Relaxed structures from a DFT study of the gas-phase insertion SnCl4 + SiH2 → Sn(SiH2Cl)Cl3

They can include metastable forms and fragments. Learned potentials proposed many of the starting structures.

A free molecule (4 Cl, 2 H, 1 Si and 1 Sn atoms, singlet), relaxed in ωB97X-D3(BJ):
8
pbc="F F F"
Sn -0.765 0.641 -0.532
Cl -0.601 2.916 -0.209
Cl -2.894 0.05 0.103
Cl -0.656 0.302 -2.803
Si 1.016 -0.652 0.727
H 2.347 -0.223 0.248
H 0.848 -0.413 2.176
Cl 0.704 -2.62 0.289

The products' complex (4 Cl, 2 H, 1 Si and 1 Sn atoms, singlet), relaxed in ωB97X-D3(BJ):
8
pbc="F F F"
Sn -0.566 0.483 0.085
Cl 0.323 2.543 -0.377
Cl 2.306 -0.471 0.769
Cl -0.995 0.522 2.336
Cl -2.571 0.302 -1.024
Si 1.109 -1.548 -0.615
H 0.604 -0.29 -1.425
H -0.211 -1.54 0.252
